Relaxed structures from a DFT study of AlMe3 adsorbed on bare Cu2O(111)

They can include metastable forms and reference structures, such as a clean host or a free molecule. Learned potentials proposed many of the starting structures, and made any amorphous part.

A slab (1 Al, 3 C, 64 Cu, 9 H and 32 O atoms), relaxed in r2SCAN+rVV10 with the first 48 atoms held:
109
Lattice="11.9648 0 0 -5.9824 10.3618 0 0 0 30" pbc="T T F"
O 3.5 1.739 5
O 9.482 1.739 5
O 0.509 6.92 5
O 6.491 6.92 5
Cu -1.04 2.603 5.627
Cu 4.942 2.603 5.627
Cu -4.031 7.784 5.627
Cu 1.951 7.784 5.627
Cu 3.378 0.077 5.687
Cu 9.361 0.077 5.687
Cu 2.124 2.662 5.716
Cu 8.107 2.662 5.716
Cu 0.387 5.258 5.687
Cu 6.369 5.258 5.687
Cu -0.867 7.843 5.716
Cu 5.116 7.843 5.716
O 0.505 3.472 6.111
O 6.487 3.472 6.111
O -2.486 8.653 6.111
O 3.496 8.653 6.111
Cu -2.011 4.684 6.224
Cu 3.971 4.684 6.224
Cu -5.002 9.865 6.224
Cu 0.98 9.865 6.224
O -0.15 0.395 7.472
O 5.833 0.395 7.472
O -3.141 5.576 7.472
O 2.841 5.576 7.472
Cu 0.05 3.676 7.914
Cu 6.032 3.676 7.914
Cu -2.941 8.857 7.914
Cu 3.041 8.857 7.914
Cu 1.334 1.229 8.211
Cu 4.325 1.218 8.158
Cu 7.316 1.229 8.211
Cu 10.307 1.218 8.158
Cu -1.658 6.41 8.211
Cu 1.334 6.399 8.158
Cu 4.325 6.41 8.211
Cu 7.316 6.399 8.158
Cu 2.772 3.872 8.253
Cu 8.754 3.872 8.253
Cu -0.219 9.053 8.253
Cu 5.763 9.053 8.253
O 2.842 2.11 8.836
O 8.824 2.11 8.836
O -0.149 7.291 8.836
O 5.833 7.291 8.836
O 5.718 3.916 9.737
O -3.292 8.92 9.742
O 2.732 9.121 9.727
O -0.176 3.643 9.759
Cu 1.262 4.671 10.326
Cu 7.314 4.682 10.306
Cu -1.786 9.879 10.265
Cu 5.699 2.197 10.424
Cu 4.228 4.819 10.361
Cu -3.168 7.187 10.395
Cu 2.716 7.404 10.424
Cu 1.232 10.004 10.367
Cu -0.194 1.935 10.481
Cu -1.651 4.5 10.465
Cu -4.752 9.755 10.525
Cu 4.242 9.87 10.518
Cu 2.887 1.837 10.65
Cu 8.587 2.118 10.651
Cu -0.193 7.018 10.664
Cu 5.638 7.301 10.664
O 5.659 0.445 10.983
O 2.698 5.654 11
O -3.105 5.453 11.05
O 11.744 0.265 11.289
Cu -0.52 9.579 12.412
O 3.008 1.475 12.467
O 8.398 2.201 12.482
Cu 2.648 4.495 12.482
O -0.17 6.636 12.492
O 5.442 7.325 12.504
Cu 10.156 2.764 12.641
Cu 7.795 5.494 12.616
Cu 8.35 0.374 12.778
Cu 1.45 2.391 12.816
Cu 0.018 4.841 12.843
Cu 3.874 8.26 12.77
Cu 6.906 3.175 12.93
Cu -1.717 7.546 12.948
Cu 1.127 7.889 12.873
Cu 7.171 7.858 12.88
Cu -3.007 10.033 12.872
Cu 4.225 2.752 12.968
Cu 5.41 5.548 12.991
Cu 11.534 0.281 13.151
O -0.147 3.105 13.441
O 2.38 9.048 13.414
O -3.2 8.369 13.548
O 5.419 3.886 13.676
Al -0.305 2.152 15.035
H 5.919 9.349 14.969
C 5.335 10.28 15.041
H 4.283 10.025 15.191
H 9.082 2.298 15.347
H 2.209 1.651 15.528
C 9.964 2.727 15.836
H 1.855 3.351 15.808
H -2.115 3.816 15.798
C 1.447 2.34 15.913
H 11.685 0.317 16
H 9.903 2.441 16.891
H 1.375 2.143 16.989

A slab (1 Al, 3 C, 64 Cu, 9 H and 32 O atoms), relaxed in r2SCAN+rVV10 with the first 48 atoms held:
109
Lattice="11.9648 0 0 -5.9824 10.3618 0 0 0 30" pbc="T T F"
O 3.5 1.739 5
O 9.482 1.739 5
O 0.509 6.92 5
O 6.491 6.92 5
Cu -1.04 2.603 5.627
Cu 4.942 2.603 5.627
Cu -4.031 7.784 5.627
Cu 1.951 7.784 5.627
Cu 3.378 0.077 5.687
Cu 9.361 0.077 5.687
Cu 2.124 2.662 5.716
Cu 8.107 2.662 5.716
Cu 0.387 5.258 5.687
Cu 6.369 5.258 5.687
Cu -0.867 7.843 5.716
Cu 5.116 7.843 5.716
O 0.505 3.472 6.111
O 6.487 3.472 6.111
O -2.486 8.653 6.111
O 3.496 8.653 6.111
Cu -2.011 4.684 6.224
Cu 3.971 4.684 6.224
Cu -5.002 9.865 6.224
Cu 0.98 9.865 6.224
O -0.15 0.395 7.472
O 5.833 0.395 7.472
O -3.141 5.576 7.472
O 2.841 5.576 7.472
Cu 0.05 3.676 7.914
Cu 6.032 3.676 7.914
Cu -2.941 8.857 7.914
Cu 3.041 8.857 7.914
Cu 1.334 1.229 8.211
Cu 4.325 1.218 8.158
Cu 7.316 1.229 8.211
Cu 10.307 1.218 8.158
Cu -1.658 6.41 8.211
Cu 1.334 6.399 8.158
Cu 4.325 6.41 8.211
Cu 7.316 6.399 8.158
Cu 2.772 3.872 8.253
Cu 8.754 3.872 8.253
Cu -0.219 9.053 8.253
Cu 5.763 9.053 8.253
O 2.842 2.11 8.836
O 8.824 2.11 8.836
O -0.149 7.291 8.836
O 5.833 7.291 8.836
O 5.74 3.885 9.743
O -3.301 8.968 9.738
O 2.716 9.089 9.731
O -0.193 3.642 9.756
Cu 1.247 4.681 10.308
Cu 7.324 4.705 10.294
Cu -1.777 9.909 10.254
Cu 5.706 2.173 10.443
Cu 4.238 4.773 10.36
Cu -3.191 7.236 10.391
Cu 2.72 7.361 10.4
Cu 1.229 9.973 10.389
Cu -0.214 1.942 10.525
Cu -1.646 4.553 10.45
Cu -4.788 9.759 10.524
Cu 4.229 9.855 10.49
Cu 2.783 1.817 10.658
Cu 8.69 2.216 10.654
Cu -0.175 7.05 10.666
Cu 5.711 7.168 10.659
O 5.684 0.428 11.031
O -3.104 5.508 11.044
O 2.715 5.622 10.996
O 11.701 0.245 11.301
Cu 2.613 4.394 12.434
Cu -0.655 9.597 12.446
O 2.823 1.385 12.469
O 8.543 2.301 12.485
O -0.124 6.756 12.504
O 5.516 7.054 12.49
Cu 8.522 0.455 12.605
Cu 7.86 5.311 12.649
Cu 3.998 8.1 12.574
Cu 10.282 2.826 12.82
Cu 1.198 7.986 12.836
Cu 1.353 2.401 12.923
Cu 0.047 4.952 12.871
Cu 7.195 7.688 12.918
Cu -3.11 9.958 12.917
Cu 4.137 2.579 12.958
Cu 6.944 3.056 12.97
Cu 5.442 5.283 12.99
Cu -1.71 7.552 13.004
Cu 11.227 0.043 13.12
O 2.585 9.089 13.314
O -0.083 3.281 13.531
O -3.224 8.296 13.617
O 5.394 3.625 13.691
Al 3.403 9.5 14.938
H 0.056 0.926 14.992
C 5.496 10.331 15.048
H 4.56 7.207 15.338
H 6.209 9.53 15.257
H 8.534 1.564 15.37
H 7.21 0.412 15.506
C 8.274 0.559 15.725
H 2.855 7.123 15.758
C 3.74 7.769 15.8
H 10.897 0.122 15.971
H 8.365 0.585 16.816
H 3.998 7.877 16.859

A slab (1 Al, 3 C, 64 Cu, 9 H and 32 O atoms), relaxed in r2SCAN+rVV10 with the first 48 atoms held:
109
Lattice="11.9648 0 0 -5.9824 10.3618 0 0 0 30" pbc="T T F"
O 3.5 1.739 5
O 9.482 1.739 5
O 0.509 6.92 5
O 6.491 6.92 5
Cu -1.04 2.603 5.627
Cu 4.942 2.603 5.627
Cu -4.031 7.784 5.627
Cu 1.951 7.784 5.627
Cu 3.378 0.077 5.687
Cu 9.361 0.077 5.687
Cu 2.124 2.662 5.716
Cu 8.107 2.662 5.716
Cu 0.387 5.258 5.687
Cu 6.369 5.258 5.687
Cu -0.867 7.843 5.716
Cu 5.116 7.843 5.716
O 0.505 3.472 6.111
O 6.487 3.472 6.111
O -2.486 8.653 6.111
O 3.496 8.653 6.111
Cu -2.011 4.684 6.224
Cu 3.971 4.684 6.224
Cu -5.002 9.865 6.224
Cu 0.98 9.865 6.224
O -0.15 0.395 7.472
O 5.833 0.395 7.472
O -3.141 5.576 7.472
O 2.841 5.576 7.472
Cu 0.05 3.676 7.914
Cu 6.032 3.676 7.914
Cu -2.941 8.857 7.914
Cu 3.041 8.857 7.914
Cu 1.334 1.229 8.211
Cu 4.325 1.218 8.158
Cu 7.316 1.229 8.211
Cu 10.307 1.218 8.158
Cu -1.658 6.41 8.211
Cu 1.334 6.399 8.158
Cu 4.325 6.41 8.211
Cu 7.316 6.399 8.158
Cu 2.772 3.872 8.253
Cu 8.754 3.872 8.253
Cu -0.219 9.053 8.253
Cu 5.763 9.053 8.253
O 2.842 2.11 8.836
O 8.824 2.11 8.836
O -0.149 7.291 8.836
O 5.833 7.291 8.836
O -0.29 3.801 9.748
O 2.701 8.99 9.743
O -3.3 9.179 9.715
O 5.855 3.707 9.763
Cu 1.278 4.638 10.304
Cu 7.285 4.753 10.325
Cu 4.365 4.581 10.426
Cu -1.74 4.772 10.373
Cu 2.807 7.24 10.361
Cu -3.281 7.457 10.396
Cu -4.832 9.956 10.432
Cu 5.811 2.008 10.514
Cu -0.314 2.093 10.481
Cu 1.23 9.819 10.53
Cu 4.181 9.83 10.495
Cu -1.772 9.935 10.483
Cu 2.764 2.285 10.647
Cu 8.789 1.908 10.661
Cu 5.7 7.125 10.652
Cu -0.325 7.297 10.657
O 2.835 5.471 10.926
O -3.213 5.717 10.985
O 11.62 0.38 11.213
O 5.734 0.311 11.279
Cu 2.569 0.505 12.426
O 8.83 1.715 12.501
O 2.647 2.401 12.474
Cu 1.882 5.73 12.538
O 5.641 6.954 12.48
O -0.574 7.319 12.484
Cu 8.529 4.694 12.556
Cu 7.06 8.084 12.718
Cu -2.107 8.297 12.672
Cu 4.369 3.008 12.768
Cu 1.057 3.283 12.825
Cu 10.197 2.867 12.947
Cu 5.945 5.178 12.87
Cu 4.02 7.76 12.858
Cu 1.077 7.987 12.943
Cu 2.736 10.287 12.886
Cu -0.07 0.678 13.045
Cu 7.336 2.658 12.987
Cu -0.527 5.545 12.962
Cu 5.185 0.415 13.074
O -3.578 9.2 13.327
O 5.899 3.525 13.591
O -0.453 3.885 13.634
O 2.618 8.632 13.581
H 4.123 1.151 14.445
H 0.947 1.319 14.45
H -1.087 9.807 14.646
H 5.994 10.046 14.621
C 4.234 0.24 15.084
C 0.738 0.411 15.073
Al -3.55 9.652 15.121
H 4.759 0.585 15.976
H 0.231 0.798 15.958
H -2.8 7.354 15.993
H 7.411 7.473 16.049
C -3.629 8.034 16.219
H -3.579 8.241 17.292

A slab (1 Al, 3 C, 64 Cu, 9 H and 32 O atoms), relaxed in r2SCAN+rVV10 with the first 48 atoms held:
109
Lattice="11.9648 0 0 -5.9824 10.3618 0 0 0 30" pbc="T T F"
O 3.5 1.739 5
O 9.482 1.739 5
O 0.509 6.92 5
O 6.491 6.92 5
Cu -1.04 2.603 5.627
Cu 4.942 2.603 5.627
Cu -4.031 7.784 5.627
Cu 1.951 7.784 5.627
Cu 3.378 0.077 5.687
Cu 9.361 0.077 5.687
Cu 2.124 2.662 5.716
Cu 8.107 2.662 5.716
Cu 0.387 5.258 5.687
Cu 6.369 5.258 5.687
Cu -0.867 7.843 5.716
Cu 5.116 7.843 5.716
O 0.505 3.472 6.111
O 6.487 3.472 6.111
O -2.486 8.653 6.111
O 3.496 8.653 6.111
Cu -2.011 4.684 6.224
Cu 3.971 4.684 6.224
Cu -5.002 9.865 6.224
Cu 0.98 9.865 6.224
O -0.15 0.395 7.472
O 5.833 0.395 7.472
O -3.141 5.576 7.472
O 2.841 5.576 7.472
Cu 0.05 3.676 7.914
Cu 6.032 3.676 7.914
Cu -2.941 8.857 7.914
Cu 3.041 8.857 7.914
Cu 1.334 1.229 8.211
Cu 4.325 1.218 8.158
Cu 7.316 1.229 8.211
Cu 10.307 1.218 8.158
Cu -1.658 6.41 8.211
Cu 1.334 6.399 8.158
Cu 4.325 6.41 8.211
Cu 7.316 6.399 8.158
Cu 2.772 3.872 8.253
Cu 8.754 3.872 8.253
Cu -0.219 9.053 8.253
Cu 5.763 9.053 8.253
O 2.842 2.11 8.836
O 8.824 2.11 8.836
O -0.149 7.291 8.836
O 5.833 7.291 8.836
O -0.239 3.811 9.729
O 5.696 3.791 9.734
O -3.252 8.864 9.736
O 2.739 9.02 9.726
Cu 1.263 4.751 10.274
Cu -4.684 9.918 10.275
Cu 1.227 9.929 10.313
Cu 4.249 9.917 10.338
Cu -0.245 2.101 10.429
Cu 5.693 2.065 10.428
Cu 7.202 4.643 10.409
Cu 4.256 4.75 10.386
Cu -3.257 7.143 10.446
Cu 2.793 7.299 10.408
Cu -1.779 9.776 10.39
Cu -1.734 4.59 10.464
Cu 2.773 1.818 10.669
Cu 8.694 1.847 10.657
Cu -0.207 7.047 10.677
Cu 5.775 7.123 10.735
O -0.213 0.377 11.044
O 5.662 0.334 11.061
O 8.735 5.409 11.14
O 2.752 5.573 11.06
Cu 5.906 9.243 12.178
Cu 5.682 5.441 12.422
Cu -0.006 9.39 12.398
O 2.756 1.471 12.508
O 8.536 1.555 12.479
Cu 2.331 4.406 12.493
O -0.203 6.674 12.515
Cu 7.029 2.641 12.609
Cu 4.413 7.499 12.665
Cu 10.13 2.468 12.769
Cu 4.139 2.669 12.81
Cu 7.101 7.355 12.751
Cu -1.772 7.603 12.846
Cu -3.358 9.986 12.786
Cu 2.605 10.06 12.759
Cu 1.205 2.376 12.926
Cu -0.163 4.857 12.869
Cu 8.281 5.062 12.891
Cu 1.379 7.538 12.906
O 5.607 3.694 13.282
O 2.911 8.358 13.335
O -3.363 8.272 13.376
O -0.317 3.165 13.47
O 7.762 4.74 14.641
Al 6.123 3.977 15.03
H 7.16 1.616 15.306
H 4.923 6.26 15.265
H -2.363 4.755 15.605
H -3.228 6.319 15.579
C 8.623 5.237 15.675
H 3.888 4.959 15.837
C 4.926 5.313 15.82
H 5.504 1.629 15.901
C 6.426 2.22 15.854
H 8.189 5.011 16.653
H 6.794 2.293 16.883
H 5.181 5.563 16.855

A slab (1 Al, 3 C, 64 Cu, 9 H and 32 O atoms), relaxed in r2SCAN+rVV10 with the first 48 atoms held:
109
Lattice="11.9648 0 0 -5.9824 10.3618 0 0 0 30" pbc="T T F"
O 3.5 1.739 5
O 9.482 1.739 5
O 0.509 6.92 5
O 6.491 6.92 5
Cu -1.04 2.603 5.627
Cu 4.942 2.603 5.627
Cu -4.031 7.784 5.627
Cu 1.951 7.784 5.627
Cu 3.378 0.077 5.687
Cu 9.361 0.077 5.687
Cu 2.124 2.662 5.716
Cu 8.107 2.662 5.716
Cu 0.387 5.258 5.687
Cu 6.369 5.258 5.687
Cu -0.867 7.843 5.716
Cu 5.116 7.843 5.716
O 0.505 3.472 6.111
O 6.487 3.472 6.111
O -2.486 8.653 6.111
O 3.496 8.653 6.111
Cu -2.011 4.684 6.224
Cu 3.971 4.684 6.224
Cu -5.002 9.865 6.224
Cu 0.98 9.865 6.224
O -0.15 0.395 7.472
O 5.833 0.395 7.472
O -3.141 5.576 7.472
O 2.841 5.576 7.472
Cu 0.05 3.676 7.914
Cu 6.032 3.676 7.914
Cu -2.941 8.857 7.914
Cu 3.041 8.857 7.914
Cu 1.334 1.229 8.211
Cu 4.325 1.218 8.158
Cu 7.316 1.229 8.211
Cu 10.307 1.218 8.158
Cu -1.658 6.41 8.211
Cu 1.334 6.399 8.158
Cu 4.325 6.41 8.211
Cu 7.316 6.399 8.158
Cu 2.772 3.872 8.253
Cu 8.754 3.872 8.253
Cu -0.219 9.053 8.253
Cu 5.763 9.053 8.253
O 2.842 2.11 8.836
O 8.824 2.11 8.836
O -0.149 7.291 8.836
O 5.833 7.291 8.836
O 5.72 3.685 9.736
O -0.251 3.838 9.727
O -3.277 8.972 9.734
O 2.751 8.99 9.729
Cu -1.763 4.747 10.312
Cu 1.258 4.735 10.341
Cu 4.288 4.74 10.275
Cu 4.254 9.931 10.273
Cu 5.716 1.964 10.445
Cu -0.198 2.116 10.408
Cu 7.195 4.598 10.388
Cu -3.28 7.246 10.428
Cu 2.747 7.28 10.429
Cu -1.771 9.826 10.408
Cu -4.717 9.93 10.385
Cu 1.257 9.771 10.463
Cu 2.789 1.942 10.736
Cu 8.767 1.864 10.677
Cu -0.283 7.028 10.657
Cu 5.765 6.999 10.669
O 2.777 5.557 11.048
O 5.744 0.231 11.139
O 11.726 0.39 11.06
O 8.655 5.514 11.059
Cu 2.922 4.059 12.178
Cu 2.694 0.259 12.42
Cu 8.963 4.204 12.393
O 8.772 1.487 12.514
O 5.749 6.649 12.508
O -0.444 6.736 12.48
Cu 5.321 9.581 12.489
Cu -1.95 7.82 12.617
Cu 1.425 2.318 12.665
Cu 4.117 2.17 12.752
Cu 7.204 2.416 12.848
Cu 5.619 4.802 12.787
Cu -0.39 4.879 12.757
Cu 1.153 7.647 12.768
Cu 7.13 7.848 12.814
Cu 10.352 2.355 12.904
Cu 4.196 7.552 12.927
Cu 2.828 10.032 12.868
Cu -0.686 10.232 12.889
O -0.08 3.177 13.33
O -3.37 8.877 13.286
O 5.616 3.089 13.379
O 2.673 8.339 13.469
O -1.19 9.876 14.637
Al -2.865 9.196 15.031
H 2.126 1.22 15.274
H -1.968 6.792 15.382
H 0.676 9.822 15.547
H 0.904 0.007 15.631
H 5.811 1.033 15.629
C -0.295 10.309 15.671
C 1.967 0.248 15.758
C -2.647 7.462 15.924
H -3.603 6.934 16.018
H -0.703 10.034 16.647
H 2.116 0.408 16.831
H -2.247 7.551 16.94

A slab (64 Cu and 32 O atoms), relaxed in r2SCAN+rVV10 with the first 48 atoms held:
96
Lattice="11.9648 0 0 -5.9824 10.3618 0 0 0 26" pbc="T T F"
O 3.5 1.739 5
O 9.482 1.739 5
O 0.509 6.92 5
O 6.491 6.92 5
Cu -1.04 2.603 5.627
Cu 4.942 2.603 5.627
Cu -4.031 7.784 5.627
Cu 1.951 7.784 5.627
Cu 3.378 0.077 5.687
Cu 9.361 0.077 5.687
Cu 2.124 2.662 5.716
Cu 8.107 2.662 5.716
Cu 0.387 5.258 5.687
Cu 6.369 5.258 5.687
Cu -0.867 7.843 5.716
Cu 5.116 7.843 5.716
O 0.505 3.472 6.111
O 6.487 3.472 6.111
O -2.486 8.653 6.111
O 3.496 8.653 6.111
Cu -2.011 4.684 6.224
Cu 3.971 4.684 6.224
Cu -5.002 9.865 6.224
Cu 0.98 9.865 6.224
O -0.15 0.395 7.472
O 5.833 0.395 7.472
O -3.141 5.576 7.472
O 2.841 5.576 7.472
Cu 0.05 3.676 7.914
Cu 6.032 3.676 7.914
Cu -2.941 8.857 7.914
Cu 3.041 8.857 7.914
Cu 1.334 1.229 8.211
Cu 4.325 1.218 8.158
Cu 7.316 1.229 8.211
Cu 10.307 1.218 8.158
Cu -1.658 6.41 8.211
Cu 1.334 6.399 8.158
Cu 4.325 6.41 8.211
Cu 7.316 6.399 8.158
Cu 2.772 3.872 8.253
Cu 8.754 3.872 8.253
Cu -0.219 9.053 8.253
Cu 5.763 9.053 8.253
O 2.842 2.11 8.836
O 8.824 2.11 8.836
O -0.149 7.291 8.836
O 5.833 7.291 8.836
O 5.638 3.944 9.713
O 2.646 9.124 9.713
O -0.204 3.731 9.751
O -3.195 8.912 9.751
Cu 7.255 4.672 10.277
Cu 1.249 4.759 10.296
Cu -1.743 9.939 10.297
Cu 4.264 9.852 10.276
Cu -0.156 1.993 10.392
Cu 5.627 2.248 10.447
Cu 4.169 4.849 10.392
Cu -3.148 7.174 10.392
Cu 2.636 7.429 10.447
Cu 1.178 10.03 10.392
Cu -1.693 4.565 10.454
Cu -4.685 9.746 10.454
Cu 2.739 1.881 10.665
Cu 8.55 2.208 10.662
Cu -0.252 7.062 10.664
Cu 5.558 7.39 10.662
O 11.77 0.267 11.059
O 5.666 0.523 11.078
O 8.779 5.447 11.059
O 2.676 5.704 11.078
Cu 10.569 0.546 12.493
O 2.698 1.621 12.507
O 8.234 2.4 12.492
Cu 7.58 5.726 12.495
O -0.293 6.801 12.507
O 5.244 7.581 12.491
Cu 2.256 4.599 12.558
Cu -0.734 9.78 12.558
Cu 8.211 0.601 12.925
Cu 1.13 2.506 12.932
Cu 3.973 2.905 12.878
Cu 9.979 2.864 12.88
Cu 6.704 3.372 12.855
Cu -0.216 4.993 12.878
Cu 5.221 5.783 12.925
Cu -1.86 7.688 12.932
Cu 6.989 8.045 12.88
Cu 0.981 8.085 12.879
Cu 3.713 8.553 12.855
Cu -3.207 10.175 12.879
O -0.365 3.312 13.526
O 5.177 4.083 13.514
O -3.356 8.494 13.525
O 2.186 9.264 13.515

A slab (1 Al, 3 C, 64 Cu, 9 H and 32 O atoms), relaxed in r2SCAN+rVV10 with the first 48 atoms held:
109
Lattice="11.9648 0 0 -5.9824 10.3618 0 0 0 30" pbc="T T F"
O 3.5 1.739 5
O 9.482 1.739 5
O 0.509 6.92 5
O 6.491 6.92 5
Cu -1.04 2.603 5.627
Cu 4.942 2.603 5.627
Cu -4.031 7.784 5.627
Cu 1.951 7.784 5.627
Cu 3.378 0.077 5.687
Cu 9.361 0.077 5.687
Cu 2.124 2.662 5.716
Cu 8.107 2.662 5.716
Cu 0.387 5.258 5.687
Cu 6.369 5.258 5.687
Cu -0.867 7.843 5.716
Cu 5.116 7.843 5.716
O 0.505 3.472 6.111
O 6.487 3.472 6.111
O -2.486 8.653 6.111
O 3.496 8.653 6.111
Cu -2.011 4.684 6.224
Cu 3.971 4.684 6.224
Cu -5.002 9.865 6.224
Cu 0.98 9.865 6.224
O -0.15 0.395 7.472
O 5.833 0.395 7.472
O -3.141 5.576 7.472
O 2.841 5.576 7.472
Cu 0.05 3.676 7.914
Cu 6.032 3.676 7.914
Cu -2.941 8.857 7.914
Cu 3.041 8.857 7.914
Cu 1.334 1.229 8.211
Cu 4.325 1.218 8.158
Cu 7.316 1.229 8.211
Cu 10.307 1.218 8.158
Cu -1.658 6.41 8.211
Cu 1.334 6.399 8.158
Cu 4.325 6.41 8.211
Cu 7.316 6.399 8.158
Cu 2.772 3.872 8.253
Cu 8.754 3.872 8.253
Cu -0.219 9.053 8.253
Cu 5.763 9.053 8.253
O 2.842 2.11 8.836
O 8.824 2.11 8.836
O -0.149 7.291 8.836
O 5.833 7.291 8.836
O 5.718 3.916 9.737
O -3.293 8.92 9.741
O 2.733 9.121 9.727
O -0.176 3.641 9.76
Cu 1.262 4.67 10.326
Cu 7.315 4.681 10.306
Cu -1.786 9.879 10.264
Cu 5.699 2.196 10.424
Cu 4.229 4.819 10.361
Cu -3.169 7.186 10.394
Cu 2.716 7.404 10.424
Cu 1.233 10.003 10.367
Cu -0.194 1.934 10.484
Cu -1.65 4.498 10.466
Cu -4.753 9.755 10.526
Cu 4.243 9.87 10.519
Cu 2.887 1.836 10.65
Cu 8.59 2.118 10.652
Cu -0.192 7.016 10.664
Cu 5.638 7.301 10.665
O 5.659 0.444 10.982
O 2.698 5.653 10.999
O -3.104 5.453 11.05
O 11.744 0.264 11.292
Cu -0.519 9.575 12.408
O 3.009 1.473 12.466
O 8.402 2.201 12.483
Cu 2.649 4.493 12.48
O -0.169 6.631 12.491
O 5.442 7.325 12.504
Cu 10.159 2.762 12.649
Cu 7.795 5.494 12.616
Cu 8.352 0.373 12.777
Cu 1.451 2.389 12.816
Cu 0.021 4.836 12.846
Cu 3.873 8.26 12.769
Cu 6.908 3.175 12.929
Cu -1.715 7.542 12.947
Cu 1.127 7.886 12.872
Cu 7.172 7.857 12.88
Cu -3.005 10.031 12.87
Cu 4.227 2.75 12.967
Cu 5.411 5.547 12.99
Cu 11.528 0.277 13.155
O -0.144 3.101 13.45
O 2.379 9.047 13.412
O -3.198 8.366 13.546
O 5.42 3.885 13.674
Al -0.29 2.144 15.043
H 5.881 9.331 14.963
C 5.322 10.275 15.044
H 4.266 10.044 15.203
H 9.104 2.33 15.37
H 2.224 1.615 15.513
H 1.889 3.317 15.803
C 1.472 2.31 15.906
C 9.995 2.73 15.866
H -2.062 3.822 15.853
H 11.691 0.3 16.001
H 9.93 2.422 16.915
H 1.406 2.109 16.982

A slab (1 Al, 3 C, 64 Cu, 9 H and 32 O atoms), relaxed in r2SCAN+rVV10 with the first 48 atoms held:
109
Lattice="11.9648 0 0 -5.9824 10.3618 0 0 0 30" pbc="T T F"
O 3.5 1.739 5
O 9.482 1.739 5
O 0.509 6.92 5
O 6.491 6.92 5
Cu -1.04 2.603 5.627
Cu 4.942 2.603 5.627
Cu -4.031 7.784 5.627
Cu 1.951 7.784 5.627
Cu 3.378 0.077 5.687
Cu 9.361 0.077 5.687
Cu 2.124 2.662 5.716
Cu 8.107 2.662 5.716
Cu 0.387 5.258 5.687
Cu 6.369 5.258 5.687
Cu -0.867 7.843 5.716
Cu 5.116 7.843 5.716
O 0.505 3.472 6.111
O 6.487 3.472 6.111
O -2.486 8.653 6.111
O 3.496 8.653 6.111
Cu -2.011 4.684 6.224
Cu 3.971 4.684 6.224
Cu -5.002 9.865 6.224
Cu 0.98 9.865 6.224
O -0.15 0.395 7.472
O 5.833 0.395 7.472
O -3.141 5.576 7.472
O 2.841 5.576 7.472
Cu 0.05 3.676 7.914
Cu 6.032 3.676 7.914
Cu -2.941 8.857 7.914
Cu 3.041 8.857 7.914
Cu 1.334 1.229 8.211
Cu 4.325 1.218 8.158
Cu 7.316 1.229 8.211
Cu 10.307 1.218 8.158
Cu -1.658 6.41 8.211
Cu 1.334 6.399 8.158
Cu 4.325 6.41 8.211
Cu 7.316 6.399 8.158
Cu 2.772 3.872 8.253
Cu 8.754 3.872 8.253
Cu -0.219 9.053 8.253
Cu 5.763 9.053 8.253
O 2.842 2.11 8.836
O 8.824 2.11 8.836
O -0.149 7.291 8.836
O 5.833 7.291 8.836
O 5.74 3.885 9.743
O -3.301 8.968 9.738
O 2.716 9.089 9.731
O -0.193 3.642 9.756
Cu 1.247 4.681 10.308
Cu 7.324 4.705 10.294
Cu -1.777 9.909 10.254
Cu 5.706 2.172 10.443
Cu 4.238 4.773 10.36
Cu -3.191 7.236 10.39
Cu 2.72 7.361 10.4
Cu 1.229 9.973 10.389
Cu -0.214 1.942 10.525
Cu -1.646 4.552 10.45
Cu -4.788 9.759 10.524
Cu 4.229 9.855 10.491
Cu 2.783 1.817 10.658
Cu 8.69 2.216 10.653
Cu -0.175 7.049 10.666
Cu 5.711 7.168 10.659
O 5.684 0.428 11.031
O -3.104 5.507 11.043
O 2.715 5.622 10.996
O 11.701 0.245 11.302
Cu 2.613 4.394 12.434
Cu -0.655 9.596 12.445
O 2.823 1.384 12.469
O 8.543 2.301 12.485
O -0.124 6.754 12.504
O 5.515 7.054 12.49
Cu 8.522 0.455 12.604
Cu 7.86 5.311 12.649
Cu 3.996 8.101 12.575
Cu 10.282 2.825 12.82
Cu 1.197 7.985 12.836
Cu 1.353 2.4 12.924
Cu 0.047 4.951 12.871
Cu 7.195 7.688 12.918
Cu -3.11 9.957 12.916
Cu 4.137 2.58 12.958
Cu 6.945 3.057 12.97
Cu 5.442 5.283 12.99
Cu -1.71 7.551 13.004
Cu 11.228 0.039 13.121
O 2.584 9.09 13.314
O -0.083 3.28 13.532
O -3.224 8.296 13.616
O 5.394 3.626 13.691
Al 3.401 9.502 14.938
H 0.065 0.91 14.992
C 5.499 10.319 15.048
H 4.532 7.195 15.342
H 6.209 9.513 15.253
H 8.548 1.572 15.367
H 7.216 0.43 15.502
C 8.281 0.57 15.721
H 2.827 7.135 15.766
C 3.72 7.769 15.805
H 10.904 0.11 15.973
H 8.371 0.595 16.813
H 3.983 7.877 16.862
